Relaxed structures from a DFT study of a free-standing (-111) film of 5 cation layers cut from monoclinic (P21/c) Hf0.5Zr0.5O2; Hf and Zr in alternate planes, at +3% biaxial strain, bare

They can include metastable forms, forms that only their symmetry keeps from distorting, and reference structures, such as a clean host or a free molecule. Many lattices were held, and may come from another functional. Learned potentials proposed many of the starting structures, and made any amorphous part.

A bulk crystal (2 Hf, 8 O and 2 Zr atoms), relaxed in r2SCAN+rVV10 with the lattice of the film's plane held:
12
Lattice="6.928 0 0 3.3359 6.7326 0 -3.3199 -2.4921 3.0856" pbc="T T T"
O 3.657 5.453 0.101
Zr 8.601 6.415 0.092
Hf 3.455 3.407 0.327
O 3.727 1.101 0.676
O 8.364 4.366 0.8
O 5.418 3.573 1.191
O 1.498 0.641 1.89
O -1.396 -0.121 2.305
O 3.199 3.167 2.417
Zr 3.487 0.837 2.766
Hf -1.659 -2.169 2.995
O 3.312 -1.227 2.955

A film (10 Hf, 40 O and 10 Zr atoms), relaxed in r2SCAN+rVV10:
60
Lattice="6.928 0 0 3.3359 6.7326 0 0 0 28.8" pbc="T T F"
O 8.871 4.246 7.021
O 5.822 3.348 7.524
O 0.338 0.016 7.609
Zr 3.695 4.309 7.897
O 3.597 2.185 7.958
O 7.538 6.474 8.128
Hf 5.637 1.37 8.156
Zr 2.218 0.658 8.417
Hf 7.43 4.384 8.43
O 7.691 2.172 8.954
O 5.394 5.378 9.067
O 2.473 4.521 9.456
O 5.418 1.613 10.092
O 2.535 0.889 10.494
O 7.17 4.187 10.65
Zr 7.428 1.874 11.003
Hf 5.623 5.526 11.192
O 3.651 6.523 11.184
O 4.281 3.958 11.444
Zr 9.214 4.951 11.424
Hf 4.066 1.917 11.653
O 7.678 6.375 11.991
O 2.063 2.862 12.121
O 6.019 2.102 12.491
O 5.452 5.898 13.193
O 2.546 5.126 13.618
O 3.813 1.684 13.736
Zr 7.416 6.089 14.087
Hf 2.291 3.083 14.309
O 7.263 4.019 14.268
O 0.947 1.484 14.496
Zr 5.892 2.443 14.485
Hf 4.096 6.166 14.712
O 4.349 3.86 15.062
O 5.66 0.399 15.192
O 6.037 6.327 15.591
O 2.138 3.383 16.301
O 6.14 2.665 16.69
O 3.819 5.9 16.804
Zr 4.111 3.604 17.146
O 3.928 1.547 17.321
Hf 5.898 0.576 17.363
Zr 2.544 0.008 17.6
O 7.891 5.71 17.573
Hf 7.687 3.65 17.803
O 0.983 1.353 18.146
O 5.668 4.634 18.315
O 2.733 3.892 18.707
O 5.675 0.947 19.333
O 2.806 0.139 19.722
O 7.406 3.366 19.857
Zr 0.711 1.128 20.41
Hf 5.956 4.852 20.36
Zr 2.54 4.138 20.66
O 4.014 5.743 20.697
O 4.609 3.284 20.777
Hf 4.441 1.174 20.861
O 7.79 5.54 21.202
O 2.386 2.15 21.291
O 6.202 1.23 21.779
